Relaxed structures from a DFT study of a free-standing 0.47 nm diameter [010] nanowire of IrSi (Pnma); 4 atoms per repeat

They can include metastable forms, forms that only their symmetry keeps from distorting, and reference structures, such as a clean host or a free molecule. Many lattices were held, and may come from another functional.

A wire (2 Ir and 2 Si atoms), relaxed in PBEsol:
4
Lattice="3.2566 0 0 0 14.7 0 0 -7.35 12.7306" pbc="T F F"
Ir 2.442 3.679 4.731
Si 0.814 4.653 5.956
Si 2.442 2.697 6.775
Ir 0.814 3.671 8

A wire (2 Ir and 2 Si atoms), relaxed in r2SCAN:
4
Lattice="3.2566 0 0 0 14.7 0 0 -7.35 12.7306" pbc="T F F"
Ir 2.442 3.68 4.733
Si 0.814 4.651 5.955
Si 2.442 2.699 6.775
Ir 0.814 3.67 7.998
